Relaxed surfaces of WOTe7Cl5 (Pcca)

Miller indices refer to the conventional cell with roughly a = 26.9 Å, b = 8.4 Å, c = 7.8 Å. A slab's termination, or an adsorbate's site, needn't be the most stable one. Unless it was free, the lattice is the bulk crystal's, which may come from another functional.

A (210) slab with H added as an adsorbate (40 Cl, 1 H, 8 O, 56 Te and 8 W atoms, net moment 0.3 μB), relaxed in RPBE with the first 92 atoms held:
113
Lattice="7.7305 0 0 0 31.0303 0 0 0 29.0539" pbc="T T F"
Cl 1.896 0.114 6.211
Cl 5.838 15.634 6.208
Te 3.467 2.479 6.769
Te 4.261 17.994 6.769
Te 0.682 3.289 6.981
Te 7.046 18.806 6.982
Te 4.668 5.006 7.253
Te 3.059 20.519 7.252
Cl 1.956 9.016 7.626
Cl 5.774 24.532 7.626
Cl 5.813 8.348 8.046
Cl 1.917 23.863 8.046
Cl 5.811 11.629 8.171
Cl 1.919 27.144 8.171
Te 0.896 5.676 8.384
Te 6.832 21.192 8.387
Te 7.377 14.941 8.741
Te 0.354 30.456 8.741
Cl 1.944 12.089 8.831
Cl 5.787 27.604 8.832
Te 4.572 14.794 9.549
Te 3.159 30.309 9.549
Te 0 2.18 9.79
Te 3.865 2.18 9.79
O 0.09 9.938 9.79
W 2.198 9.938 9.79
O 3.955 9.938 9.79
W 6.063 9.938 9.79
Te 0 17.695 9.79
Te 3.865 17.695 9.79
W 1.667 25.453 9.79
O 3.775 25.453 9.79
W 5.533 25.453 9.79
O 7.641 25.453 9.79
Te 4.572 5.081 10.03
Te 3.159 20.597 10.03
Cl 1.944 7.762 10.685
Cl 5.787 23.277 10.685
Te 7.396 4.914 10.825
Te 0.335 20.429 10.825
Te 0.939 14.232 11.148
Te 6.791 29.747 11.148
Cl 5.809 8.18 11.354
Cl 1.922 23.696 11.354
Cl 5.808 11.494 11.554
Cl 1.922 27.009 11.554
Cl 1.943 10.843 11.961
Cl 5.788 26.358 11.961
Te 4.805 14.957 12.309
Te 2.926 30.472 12.309
Te 7.024 1.126 12.503
Te 0.706 16.641 12.503
Te 4.2 1.914 12.7
Te 3.53 17.429 12.7
Cl 1.933 4.246 13.094
Cl 5.798 19.762 13.094
Cl 5.798 4.475 13.46
Cl 1.933 19.99 13.46
Te 3.53 6.808 13.853
Te 4.2 22.323 13.853
Te 0.706 7.595 14.05
Te 7.024 23.11 14.05
Te 4.805 9.279 14.245
Te 2.926 24.794 14.245
Cl 1.943 13.394 14.593
Cl 5.788 28.909 14.593
Cl 5.808 12.743 15
Cl 1.922 28.258 15
Cl 1.922 0.541 15.2
Cl 5.809 16.056 15.2
Te 0.939 10.005 15.405
Te 6.791 25.52 15.405
Te 0.335 3.807 15.729
Te 7.396 19.322 15.729
Cl 5.787 0.959 15.869
Cl 1.944 16.474 15.869
Te 3.159 3.64 16.523
Te 4.572 19.155 16.523
Te 0 6.541 16.764
Te 3.865 6.541 16.764
O 0.09 14.298 16.764
W 2.198 14.298 16.764
O 3.955 14.298 16.764
W 6.063 14.298 16.764
Te 0 22.056 16.764
Te 3.865 22.056 16.764
W 1.667 29.814 16.764
O 3.775 29.814 16.764
W 5.533 29.814 16.764
O 7.641 29.814 16.764
Te 4.572 9.442 17.005
Te 3.159 24.957 17.005
Cl 1.94 12.135 17.705
Te 7.379 9.292 17.813
Te 0.363 24.833 17.826
Cl 5.782 27.697 17.756
Te 6.839 3.049 18.176
Te 1.044 18.671 18.169
Cl 5.818 12.6 18.366
Cl 1.917 28.168 18.394
Cl 1.911 0.396 18.483
Cl 5.815 15.873 18.479
Cl 1.957 15.189 18.926
Cl 5.774 30.764 18.918
Te 3.058 3.724 19.304
Te 7.048 5.437 19.576
Te 0.691 21.016 19.607
Te 4.263 6.25 19.785
Te 3.453 21.991 19.864
Te 4.868 19.587 20.153
Cl 1.871 24.492 20.247
Cl 5.828 8.615 20.343
H 4.926 19.924 21.822

A (210) slab with H added as an adsorbate (40 Cl, 1 H, 8 O, 56 Te and 8 W atoms, net moment 0.4 μB), relaxed in RPBE with the first 92 atoms held:
113
Lattice="7.7305 0 0 0 31.0303 0 0 0 29.0539" pbc="T T F"
Cl 1.896 0.114 6.211
Cl 5.838 15.634 6.208
Te 3.467 2.479 6.769
Te 4.261 17.994 6.769
Te 0.682 3.289 6.981
Te 7.046 18.806 6.982
Te 4.668 5.006 7.253
Te 3.059 20.519 7.252
Cl 1.956 9.016 7.626
Cl 5.774 24.532 7.626
Cl 5.813 8.348 8.046
Cl 1.917 23.863 8.046
Cl 5.811 11.629 8.171
Cl 1.919 27.144 8.171
Te 0.896 5.676 8.384
Te 6.832 21.192 8.387
Te 7.377 14.941 8.741
Te 0.354 30.456 8.741
Cl 1.944 12.089 8.831
Cl 5.787 27.604 8.832
Te 4.572 14.794 9.549
Te 3.159 30.309 9.549
Te 0 2.18 9.79
Te 3.865 2.18 9.79
O 0.09 9.938 9.79
W 2.198 9.938 9.79
O 3.955 9.938 9.79
W 6.063 9.938 9.79
Te 0 17.695 9.79
Te 3.865 17.695 9.79
W 1.667 25.453 9.79
O 3.775 25.453 9.79
W 5.533 25.453 9.79
O 7.641 25.453 9.79
Te 4.572 5.081 10.03
Te 3.159 20.597 10.03
Cl 1.944 7.762 10.685
Cl 5.787 23.277 10.685
Te 7.396 4.914 10.825
Te 0.335 20.429 10.825
Te 0.939 14.232 11.148
Te 6.791 29.747 11.148
Cl 5.809 8.18 11.354
Cl 1.922 23.696 11.354
Cl 5.808 11.494 11.554
Cl 1.922 27.009 11.554
Cl 1.943 10.843 11.961
Cl 5.788 26.358 11.961
Te 4.805 14.957 12.309
Te 2.926 30.472 12.309
Te 7.024 1.126 12.503
Te 0.706 16.641 12.503
Te 4.2 1.914 12.7
Te 3.53 17.429 12.7
Cl 1.933 4.246 13.094
Cl 5.798 19.762 13.094
Cl 5.798 4.475 13.46
Cl 1.933 19.99 13.46
Te 3.53 6.808 13.853
Te 4.2 22.323 13.853
Te 0.706 7.595 14.05
Te 7.024 23.11 14.05
Te 4.805 9.279 14.245
Te 2.926 24.794 14.245
Cl 1.943 13.394 14.593
Cl 5.788 28.909 14.593
Cl 5.808 12.743 15
Cl 1.922 28.258 15
Cl 1.922 0.541 15.2
Cl 5.809 16.056 15.2
Te 0.939 10.005 15.405
Te 6.791 25.52 15.405
Te 0.335 3.807 15.729
Te 7.396 19.322 15.729
Cl 5.787 0.959 15.869
Cl 1.944 16.474 15.869
Te 3.159 3.64 16.523
Te 4.572 19.155 16.523
Te 0 6.541 16.764
Te 3.865 6.541 16.764
O 0.09 14.298 16.764
W 2.198 14.298 16.764
O 3.955 14.298 16.764
W 6.063 14.298 16.764
Te 0 22.056 16.764
Te 3.865 22.056 16.764
W 1.667 29.814 16.764
O 3.775 29.814 16.764
W 5.533 29.814 16.764
O 7.641 29.814 16.764
Te 4.572 9.442 17.005
Te 3.159 24.957 17.005
Cl 1.942 12.138 17.708
Cl 5.788 27.687 17.743
Te 7.378 9.294 17.812
Te 0.392 24.794 17.81
Te 6.838 3.049 18.174
Te 0.796 18.689 18.209
Cl 5.814 12.6 18.373
Cl 1.917 28.148 18.38
Cl 1.913 0.384 18.493
Cl 5.821 15.862 18.518
Cl 1.959 15.194 18.927
Cl 5.774 30.755 18.92
Te 3.057 3.726 19.302
Te 4.682 19.041 19.291
Te 0.688 21.143 19.484
Te 7.048 5.437 19.575
Te 4.264 6.25 19.785
Te 4.133 21.721 19.88
H 5.853 22.007 19.876
Cl 2.533 24.58 19.963
Cl 5.834 8.613 20.343

A (210) slab with H added as an adsorbate (40 Cl, 1 H, 8 O, 56 Te and 8 W atoms, net moment 0.3 μB), relaxed in RPBE with the first 92 atoms held:
113
Lattice="7.7305 0 0 0 31.0303 0 0 0 29.0539" pbc="T T F"
Cl 1.896 0.114 6.211
Cl 5.838 15.634 6.208
Te 3.467 2.479 6.769
Te 4.261 17.994 6.769
Te 0.682 3.289 6.981
Te 7.046 18.806 6.982
Te 4.668 5.006 7.253
Te 3.059 20.519 7.252
Cl 1.956 9.016 7.626
Cl 5.774 24.532 7.626
Cl 5.813 8.348 8.046
Cl 1.917 23.863 8.046
Cl 5.811 11.629 8.171
Cl 1.919 27.144 8.171
Te 0.896 5.676 8.384
Te 6.832 21.192 8.387
Te 7.377 14.941 8.741
Te 0.354 30.456 8.741
Cl 1.944 12.089 8.831
Cl 5.787 27.604 8.832
Te 4.572 14.794 9.549
Te 3.159 30.309 9.549
Te 0 2.18 9.79
Te 3.865 2.18 9.79
O 0.09 9.938 9.79
W 2.198 9.938 9.79
O 3.955 9.938 9.79
W 6.063 9.938 9.79
Te 0 17.695 9.79
Te 3.865 17.695 9.79
W 1.667 25.453 9.79
O 3.775 25.453 9.79
W 5.533 25.453 9.79
O 7.641 25.453 9.79
Te 4.572 5.081 10.03
Te 3.159 20.597 10.03
Cl 1.944 7.762 10.685
Cl 5.787 23.277 10.685
Te 7.396 4.914 10.825
Te 0.335 20.429 10.825
Te 0.939 14.232 11.148
Te 6.791 29.747 11.148
Cl 5.809 8.18 11.354
Cl 1.922 23.696 11.354
Cl 5.808 11.494 11.554
Cl 1.922 27.009 11.554
Cl 1.943 10.843 11.961
Cl 5.788 26.358 11.961
Te 4.805 14.957 12.309
Te 2.926 30.472 12.309
Te 7.024 1.126 12.503
Te 0.706 16.641 12.503
Te 4.2 1.914 12.7
Te 3.53 17.429 12.7
Cl 1.933 4.246 13.094
Cl 5.798 19.762 13.094
Cl 5.798 4.475 13.46
Cl 1.933 19.99 13.46
Te 3.53 6.808 13.853
Te 4.2 22.323 13.853
Te 0.706 7.595 14.05
Te 7.024 23.11 14.05
Te 4.805 9.279 14.245
Te 2.926 24.794 14.245
Cl 1.943 13.394 14.593
Cl 5.788 28.909 14.593
Cl 5.808 12.743 15
Cl 1.922 28.258 15
Cl 1.922 0.541 15.2
Cl 5.809 16.056 15.2
Te 0.939 10.005 15.405
Te 6.791 25.52 15.405
Te 0.335 3.807 15.729
Te 7.396 19.322 15.729
Cl 5.787 0.959 15.869
Cl 1.944 16.474 15.869
Te 3.159 3.64 16.523
Te 4.572 19.155 16.523
Te 0 6.541 16.764
Te 3.865 6.541 16.764
O 0.09 14.298 16.764
W 2.198 14.298 16.764
O 3.955 14.298 16.764
W 6.063 14.298 16.764
Te 0 22.056 16.764
Te 3.865 22.056 16.764
W 1.667 29.814 16.764
O 3.775 29.814 16.764
W 5.533 29.814 16.764
O 7.641 29.814 16.764
Te 4.572 9.442 17.005
Te 3.159 24.957 17.005
Cl 1.942 12.14 17.711
Cl 5.788 27.682 17.74
Te 7.378 9.294 17.812
Te 0.382 24.794 17.808
Te 6.838 3.047 18.173
Te 0.682 18.677 18.267
Cl 5.817 12.597 18.37
Cl 1.917 28.143 18.381
Cl 1.914 0.381 18.496
Cl 5.81 15.856 18.515
Cl 1.956 15.201 18.926
Cl 5.774 30.751 18.921
Te 3.057 3.725 19.303
Te 4.643 19.078 19.283
Te 7.048 5.436 19.573
Te 0.375 21.119 19.573
Te 4.264 6.25 19.785
H 2.393 21.442 19.778
Te 4.197 21.814 19.82
Cl 2.602 24.459 19.994
Cl 5.833 8.612 20.344

A (210) slab with H added as an adsorbate (40 Cl, 1 H, 8 O, 56 Te and 8 W atoms, net moment 0.2 μB), relaxed in RPBE with the first 92 atoms held:
113
Lattice="7.7305 0 0 0 31.0303 0 0 0 29.0539" pbc="T T F"
Cl 1.896 0.114 6.211
Cl 5.838 15.634 6.208
Te 3.467 2.479 6.769
Te 4.261 17.994 6.769
Te 0.682 3.289 6.981
Te 7.046 18.806 6.982
Te 4.668 5.006 7.253
Te 3.059 20.519 7.252
Cl 1.956 9.016 7.626
Cl 5.774 24.532 7.626
Cl 5.813 8.348 8.046
Cl 1.917 23.863 8.046
Cl 5.811 11.629 8.171
Cl 1.919 27.144 8.171
Te 0.896 5.676 8.384
Te 6.832 21.192 8.387
Te 7.377 14.941 8.741
Te 0.354 30.456 8.741
Cl 1.944 12.089 8.831
Cl 5.787 27.604 8.832
Te 4.572 14.794 9.549
Te 3.159 30.309 9.549
Te 0 2.18 9.79
Te 3.865 2.18 9.79
O 0.09 9.938 9.79
W 2.198 9.938 9.79
O 3.955 9.938 9.79
W 6.063 9.938 9.79
Te 0 17.695 9.79
Te 3.865 17.695 9.79
W 1.667 25.453 9.79
O 3.775 25.453 9.79
W 5.533 25.453 9.79
O 7.641 25.453 9.79
Te 4.572 5.081 10.03
Te 3.159 20.597 10.03
Cl 1.944 7.762 10.685
Cl 5.787 23.277 10.685
Te 7.396 4.914 10.825
Te 0.335 20.429 10.825
Te 0.939 14.232 11.148
Te 6.791 29.747 11.148
Cl 5.809 8.18 11.354
Cl 1.922 23.696 11.354
Cl 5.808 11.494 11.554
Cl 1.922 27.009 11.554
Cl 1.943 10.843 11.961
Cl 5.788 26.358 11.961
Te 4.805 14.957 12.309
Te 2.926 30.472 12.309
Te 7.024 1.126 12.503
Te 0.706 16.641 12.503
Te 4.2 1.914 12.7
Te 3.53 17.429 12.7
Cl 1.933 4.246 13.094
Cl 5.798 19.762 13.094
Cl 5.798 4.475 13.46
Cl 1.933 19.99 13.46
Te 3.53 6.808 13.853
Te 4.2 22.323 13.853
Te 0.706 7.595 14.05
Te 7.024 23.11 14.05
Te 4.805 9.279 14.245
Te 2.926 24.794 14.245
Cl 1.943 13.394 14.593
Cl 5.788 28.909 14.593
Cl 5.808 12.743 15
Cl 1.922 28.258 15
Cl 1.922 0.541 15.2
Cl 5.809 16.056 15.2
Te 0.939 10.005 15.405
Te 6.791 25.52 15.405
Te 0.335 3.807 15.729
Te 7.396 19.322 15.729
Cl 5.787 0.959 15.869
Cl 1.944 16.474 15.869
Te 3.159 3.64 16.523
Te 4.572 19.155 16.523
Te 0 6.541 16.764
Te 3.865 6.541 16.764
O 0.09 14.298 16.764
W 2.198 14.298 16.764
O 3.955 14.298 16.764
W 6.063 14.298 16.764
Te 0 22.056 16.764
Te 3.865 22.056 16.764
W 1.667 29.814 16.764
O 3.775 29.814 16.764
W 5.533 29.814 16.764
O 7.641 29.814 16.764
Te 4.572 9.442 17.005
Te 3.159 24.957 17.005
Cl 1.944 12.154 17.741
Cl 5.789 27.655 17.712
Te 7.416 9.252 17.784
Te 0.352 24.809 17.811
Te 0.889 18.565 18.176
Te 7.001 3.273 18.285
Cl 5.823 12.601 18.397
Cl 1.916 28.117 18.376
Cl 1.918 0.356 18.514
Cl 5.809 15.881 18.514
Cl 1.959 15.222 18.932
Cl 5.777 30.718 18.926
Te 3.126 3.567 19.278
Te 4.674 19.238 19.302
Te 7.154 5.75 19.522
Te 0.681 20.951 19.577
Te 3.404 6.254 19.783
Te 3.466 21.762 19.787
Cl 1.881 24.11 20.359
H 3.918 11.68 20.623
Cl 3.789 10.644 21.386

A (210) slab (40 Cl, 8 O, 56 Te and 8 W atoms), relaxed in RPBE with the first 92 atoms held:
112
Lattice="7.7305 0 0 0 31.0303 0 0 0 29.0539" pbc="T T F"
Cl 1.896 0.114 6.211
Cl 5.838 15.634 6.208
Te 3.467 2.479 6.769
Te 4.261 17.994 6.769
Te 0.682 3.289 6.981
Te 7.046 18.806 6.982
Te 4.668 5.006 7.253
Te 3.059 20.519 7.252
Cl 1.956 9.016 7.626
Cl 5.774 24.532 7.626
Cl 5.813 8.348 8.046
Cl 1.917 23.863 8.046
Cl 5.811 11.629 8.171
Cl 1.919 27.144 8.171
Te 0.896 5.676 8.384
Te 6.832 21.192 8.387
Te 7.377 14.941 8.741
Te 0.354 30.456 8.741
Cl 1.944 12.089 8.831
Cl 5.787 27.604 8.832
Te 4.572 14.794 9.549
Te 3.159 30.309 9.549
Te 0 2.18 9.79
Te 3.865 2.18 9.79
O 0.09 9.938 9.79
W 2.198 9.938 9.79
O 3.955 9.938 9.79
W 6.063 9.938 9.79
Te 0 17.695 9.79
Te 3.865 17.695 9.79
W 1.667 25.453 9.79
O 3.775 25.453 9.79
W 5.533 25.453 9.79
O 7.641 25.453 9.79
Te 4.572 5.081 10.03
Te 3.159 20.597 10.03
Cl 1.944 7.762 10.685
Cl 5.787 23.277 10.685
Te 7.396 4.914 10.825
Te 0.335 20.429 10.825
Te 0.939 14.232 11.148
Te 6.791 29.747 11.148
Cl 5.809 8.18 11.354
Cl 1.922 23.696 11.354
Cl 5.808 11.494 11.554
Cl 1.922 27.009 11.554
Cl 1.943 10.843 11.961
Cl 5.788 26.358 11.961
Te 4.805 14.957 12.309
Te 2.926 30.472 12.309
Te 7.024 1.126 12.503
Te 0.706 16.641 12.503
Te 4.2 1.914 12.7
Te 3.53 17.429 12.7
Cl 1.933 4.246 13.094
Cl 5.798 19.762 13.094
Cl 5.798 4.475 13.46
Cl 1.933 19.99 13.46
Te 3.53 6.808 13.853
Te 4.2 22.323 13.853
Te 0.706 7.595 14.05
Te 7.024 23.11 14.05
Te 4.805 9.279 14.245
Te 2.926 24.794 14.245
Cl 1.943 13.394 14.593
Cl 5.788 28.909 14.593
Cl 5.808 12.743 15
Cl 1.922 28.258 15
Cl 1.922 0.541 15.2
Cl 5.809 16.056 15.2
Te 0.939 10.005 15.405
Te 6.791 25.52 15.405
Te 0.335 3.807 15.729
Te 7.396 19.322 15.729
Cl 5.787 0.959 15.869
Cl 1.944 16.474 15.869
Te 3.159 3.64 16.523
Te 4.572 19.155 16.523
Te 0 6.541 16.764
Te 3.865 6.541 16.764
O 0.09 14.298 16.764
W 2.198 14.298 16.764
O 3.955 14.298 16.764
W 6.063 14.298 16.764
Te 0 22.056 16.764
Te 3.865 22.056 16.764
W 1.667 29.814 16.764
O 3.775 29.814 16.764
W 5.533 29.814 16.764
O 7.641 29.814 16.764
Te 4.572 9.442 17.005
Te 3.159 24.957 17.005
Cl 1.944 12.147 17.72
Cl 5.787 27.662 17.72
Te 7.375 9.295 17.813
Te 0.355 24.816 17.807
Te 6.838 3.049 18.173
Te 0.91 18.564 18.163
Cl 5.811 12.607 18.381
Cl 1.92 28.123 18.383
Cl 1.918 0.372 18.509
Cl 5.812 15.887 18.507
Cl 1.953 15.22 18.926
Cl 5.776 30.734 18.927
Te 3.058 3.713 19.302
Te 4.679 19.258 19.299
Te 7.046 5.438 19.573
Te 0.675 20.95 19.573
Te 4.257 6.242 19.782
Te 3.458 21.787 19.774
Cl 5.827 8.611 20.339
Cl 1.945 24.162 20.346

A (210) slab with H added as an adsorbate (40 Cl, 1 H, 8 O, 56 Te and 8 W atoms, net moment 0.3 μB), relaxed in RPBE with the first 92 atoms held:
113
Lattice="7.702 0 0 0 30.8639 0 0 0 29.0256" pbc="T T F"
Cl 1.884 0.098 6.201
Cl 5.828 15.538 6.194
Te 3.456 2.463 6.765
Te 4.246 17.893 6.764
Te 0.67 3.272 6.972
Te 7.029 18.707 6.973
Te 4.648 4.991 7.251
Te 3.051 20.419 7.251
Cl 1.969 8.971 7.624
Cl 5.733 24.404 7.623
Cl 5.809 8.305 8.045
Cl 1.893 23.736 8.046
Cl 5.807 11.582 8.162
Cl 1.895 27.014 8.162
Te 0.894 5.659 8.37
Te 6.805 21.093 8.374
Te 7.354 14.861 8.74
Te 0.349 30.293 8.739
Cl 1.955 12.043 8.819
Cl 5.746 27.475 8.82
Te 4.547 14.715 9.545
Te 3.155 30.147 9.545
Te 0 2.181 9.789
Te 3.851 2.181 9.789
O 0.109 9.897 9.789
W 2.2 9.897 9.789
O 3.96 9.897 9.789
W 6.051 9.897 9.789
Te 0 17.613 9.789
Te 3.851 17.613 9.789
W 1.651 25.329 9.789
O 3.742 25.329 9.789
W 5.502 25.329 9.789
O 7.593 25.329 9.789
Te 4.547 5.078 10.032
Te 3.155 20.51 10.032
Cl 1.954 7.723 10.686
Cl 5.749 23.155 10.686
Te 7.371 4.91 10.82
Te 0.331 20.342 10.82
Te 0.936 14.162 11.155
Te 6.766 29.594 11.155
Cl 5.805 8.143 11.356
Cl 1.898 23.575 11.356
Cl 5.807 11.456 11.551
Cl 1.895 26.888 11.551
Cl 1.956 10.806 11.959
Cl 5.746 26.238 11.959
Te 4.787 14.882 12.301
Te 2.915 30.314 12.301
Te 7.006 1.14 12.504
Te 0.696 16.572 12.504
Te 4.182 1.922 12.695
Te 3.52 17.354 12.695
Cl 1.926 4.239 13.069
Cl 5.777 19.671 13.069
Cl 5.777 4.483 13.457
Cl 1.926 19.915 13.457
Te 3.52 6.8 13.831
Te 4.182 22.232 13.831
Te 0.696 7.582 14.022
Te 7.006 23.014 14.022
Te 4.787 9.273 14.224
Te 2.915 24.704 14.224
Cl 1.956 13.349 14.566
Cl 5.746 28.78 14.566
Cl 5.807 12.698 14.974
Cl 1.895 28.13 14.974
Cl 1.898 0.579 15.17
Cl 5.805 16.011 15.17
Te 0.936 9.992 15.371
Te 6.766 25.424 15.371
Te 0.331 3.812 15.706
Te 7.371 19.244 15.706
Cl 5.749 0.999 15.84
Cl 1.954 16.431 15.84
Te 3.155 3.645 16.493
Te 4.547 19.077 16.493
Te 0 6.542 16.737
Te 3.851 6.542 16.737
O 0.109 14.258 16.737
W 2.2 14.258 16.737
O 3.96 14.258 16.737
W 6.051 14.258 16.737
Te 0 21.974 16.737
Te 3.851 21.974 16.737
W 1.651 29.69 16.737
O 3.742 29.69 16.737
W 5.502 29.69 16.737
O 7.593 29.69 16.737
Te 4.547 9.439 16.981
Te 3.155 24.871 16.981
Cl 1.951 12.099 17.688
Cl 5.743 27.578 17.739
Te 7.355 9.29 17.785
Te 0.358 24.749 17.799
Te 6.817 3.069 18.163
Te 1.036 18.598 18.154
Cl 5.814 12.565 18.347
Cl 1.893 28.051 18.375
Cl 1.885 0.442 18.455
Cl 5.814 15.832 18.451
Cl 1.972 15.15 18.9
Cl 5.732 30.645 18.892
Te 3.049 3.74 19.276
Te 7.028 5.457 19.558
Te 0.672 20.946 19.584
Te 4.242 6.266 19.764
Te 3.436 21.922 19.836
Te 4.84 19.504 20.115
Cl 1.874 24.438 20.218
Cl 5.806 8.631 20.323
H 4.894 19.837 21.784

A (210) slab with H added as an adsorbate (40 Cl, 1 H, 8 O, 56 Te and 8 W atoms, net moment 0.4 μB), relaxed in RPBE with the first 92 atoms held:
113
Lattice="7.702 0 0 0 30.8639 0 0 0 29.0256" pbc="T T F"
Cl 1.884 0.098 6.201
Cl 5.828 15.538 6.194
Te 3.456 2.463 6.765
Te 4.246 17.893 6.764
Te 0.67 3.272 6.972
Te 7.029 18.707 6.973
Te 4.648 4.991 7.251
Te 3.051 20.419 7.251
Cl 1.969 8.971 7.624
Cl 5.733 24.404 7.623
Cl 5.809 8.305 8.045
Cl 1.893 23.736 8.046
Cl 5.807 11.582 8.162
Cl 1.895 27.014 8.162
Te 0.894 5.659 8.37
Te 6.805 21.093 8.374
Te 7.354 14.861 8.74
Te 0.349 30.293 8.739
Cl 1.955 12.043 8.819
Cl 5.746 27.475 8.82
Te 4.547 14.715 9.545
Te 3.155 30.147 9.545
Te 0 2.181 9.789
Te 3.851 2.181 9.789
O 0.109 9.897 9.789
W 2.2 9.897 9.789
O 3.96 9.897 9.789
W 6.051 9.897 9.789
Te 0 17.613 9.789
Te 3.851 17.613 9.789
W 1.651 25.329 9.789
O 3.742 25.329 9.789
W 5.502 25.329 9.789
O 7.593 25.329 9.789
Te 4.547 5.078 10.032
Te 3.155 20.51 10.032
Cl 1.954 7.723 10.686
Cl 5.749 23.155 10.686
Te 7.371 4.91 10.82
Te 0.331 20.342 10.82
Te 0.936 14.162 11.155
Te 6.766 29.594 11.155
Cl 5.805 8.143 11.356
Cl 1.898 23.575 11.356
Cl 5.807 11.456 11.551
Cl 1.895 26.888 11.551
Cl 1.956 10.806 11.959
Cl 5.746 26.238 11.959
Te 4.787 14.882 12.301
Te 2.915 30.314 12.301
Te 7.006 1.14 12.504
Te 0.696 16.572 12.504
Te 4.182 1.922 12.695
Te 3.52 17.354 12.695
Cl 1.926 4.239 13.069
Cl 5.777 19.671 13.069
Cl 5.777 4.483 13.457
Cl 1.926 19.915 13.457
Te 3.52 6.8 13.831
Te 4.182 22.232 13.831
Te 0.696 7.582 14.022
Te 7.006 23.014 14.022
Te 4.787 9.273 14.224
Te 2.915 24.704 14.224
Cl 1.956 13.349 14.566
Cl 5.746 28.78 14.566
Cl 5.807 12.698 14.974
Cl 1.895 28.13 14.974
Cl 1.898 0.579 15.17
Cl 5.805 16.011 15.17
Te 0.936 9.992 15.371
Te 6.766 25.424 15.371
Te 0.331 3.812 15.706
Te 7.371 19.244 15.706
Cl 5.749 0.999 15.84
Cl 1.954 16.431 15.84
Te 3.155 3.645 16.493
Te 4.547 19.077 16.493
Te 0 6.542 16.737
Te 3.851 6.542 16.737
O 0.109 14.258 16.737
W 2.2 14.258 16.737
O 3.96 14.258 16.737
W 6.051 14.258 16.737
Te 0 21.974 16.737
Te 3.851 21.974 16.737
W 1.651 29.69 16.737
O 3.742 29.69 16.737
W 5.502 29.69 16.737
O 7.593 29.69 16.737
Te 4.547 9.439 16.981
Te 3.155 24.871 16.981
Cl 1.953 12.103 17.692
Cl 5.748 27.566 17.725
Te 7.354 9.292 17.785
Te 0.387 24.71 17.778
Te 6.813 3.067 18.159
Te 0.791 18.625 18.199
Cl 5.81 12.566 18.354
Cl 1.893 28.029 18.36
Cl 1.888 0.428 18.467
Cl 5.819 15.823 18.493
Cl 1.971 15.161 18.9
Cl 5.732 30.635 18.894
Te 3.048 3.739 19.275
Te 4.655 18.956 19.264
Te 0.681 21.081 19.467
Te 7.029 5.456 19.554
Te 4.244 6.265 19.761
H 5.841 21.909 19.848
Te 4.116 21.634 19.856
Cl 2.56 24.502 19.934
Cl 5.815 8.627 20.323

A (210) slab with H added as an adsorbate (40 Cl, 1 H, 8 O, 56 Te and 8 W atoms, net moment 0.1 μB), relaxed in RPBE with the first 92 atoms held:
113
Lattice="7.702 0 0 0 30.8639 0 0 0 29.0256" pbc="T T F"
Cl 1.884 0.098 6.201
Cl 5.828 15.538 6.194
Te 3.456 2.463 6.765
Te 4.246 17.893 6.764
Te 0.67 3.272 6.972
Te 7.029 18.707 6.973
Te 4.648 4.991 7.251
Te 3.051 20.419 7.251
Cl 1.969 8.971 7.624
Cl 5.733 24.404 7.623
Cl 5.809 8.305 8.045
Cl 1.893 23.736 8.046
Cl 5.807 11.582 8.162
Cl 1.895 27.014 8.162
Te 0.894 5.659 8.37
Te 6.805 21.093 8.374
Te 7.354 14.861 8.74
Te 0.349 30.293 8.739
Cl 1.955 12.043 8.819
Cl 5.746 27.475 8.82
Te 4.547 14.715 9.545
Te 3.155 30.147 9.545
Te 0 2.181 9.789
Te 3.851 2.181 9.789
O 0.109 9.897 9.789
W 2.2 9.897 9.789
O 3.96 9.897 9.789
W 6.051 9.897 9.789
Te 0 17.613 9.789
Te 3.851 17.613 9.789
W 1.651 25.329 9.789
O 3.742 25.329 9.789
W 5.502 25.329 9.789
O 7.593 25.329 9.789
Te 4.547 5.078 10.032
Te 3.155 20.51 10.032
Cl 1.954 7.723 10.686
Cl 5.749 23.155 10.686
Te 7.371 4.91 10.82
Te 0.331 20.342 10.82
Te 0.936 14.162 11.155
Te 6.766 29.594 11.155
Cl 5.805 8.143 11.356
Cl 1.898 23.575 11.356
Cl 5.807 11.456 11.551
Cl 1.895 26.888 11.551
Cl 1.956 10.806 11.959
Cl 5.746 26.238 11.959
Te 4.787 14.882 12.301
Te 2.915 30.314 12.301
Te 7.006 1.14 12.504
Te 0.696 16.572 12.504
Te 4.182 1.922 12.695
Te 3.52 17.354 12.695
Cl 1.926 4.239 13.069
Cl 5.777 19.671 13.069
Cl 5.777 4.483 13.457
Cl 1.926 19.915 13.457
Te 3.52 6.8 13.831
Te 4.182 22.232 13.831
Te 0.696 7.582 14.022
Te 7.006 23.014 14.022
Te 4.787 9.273 14.224
Te 2.915 24.704 14.224
Cl 1.956 13.349 14.566
Cl 5.746 28.78 14.566
Cl 5.807 12.698 14.974
Cl 1.895 28.13 14.974
Cl 1.898 0.579 15.17
Cl 5.805 16.011 15.17
Te 0.936 9.992 15.371
Te 6.766 25.424 15.371
Te 0.331 3.812 15.706
Te 7.371 19.244 15.706
Cl 5.749 0.999 15.84
Cl 1.954 16.431 15.84
Te 3.155 3.645 16.493
Te 4.547 19.077 16.493
Te 0 6.542 16.737
Te 3.851 6.542 16.737
O 0.109 14.258 16.737
W 2.2 14.258 16.737
O 3.96 14.258 16.737
W 6.051 14.258 16.737
Te 0 21.974 16.737
Te 3.851 21.974 16.737
W 1.651 29.69 16.737
O 3.742 29.69 16.737
W 5.502 29.69 16.737
O 7.593 29.69 16.737
Te 4.547 9.439 16.981
Te 3.155 24.871 16.981
Cl 1.953 12.106 17.699
Cl 5.748 27.56 17.72
Te 7.353 9.294 17.785
Te 0.382 24.708 17.791
Te 6.814 3.066 18.159
Te 0.665 18.613 18.272
Cl 5.812 12.563 18.353
Cl 1.892 28.023 18.362
Cl 1.889 0.425 18.47
Cl 5.808 15.818 18.493
Cl 1.968 15.171 18.899
Cl 5.733 30.63 18.896
Te 3.048 3.736 19.274
Te 4.617 18.975 19.258
Te 7.032 5.455 19.552
Te 0.384 21.062 19.562
Te 4.243 6.263 19.76
H 2.363 21.338 19.757
Te 4.197 21.693 19.807
Cl 2.445 24.339 19.99
Cl 5.801 8.638 20.313
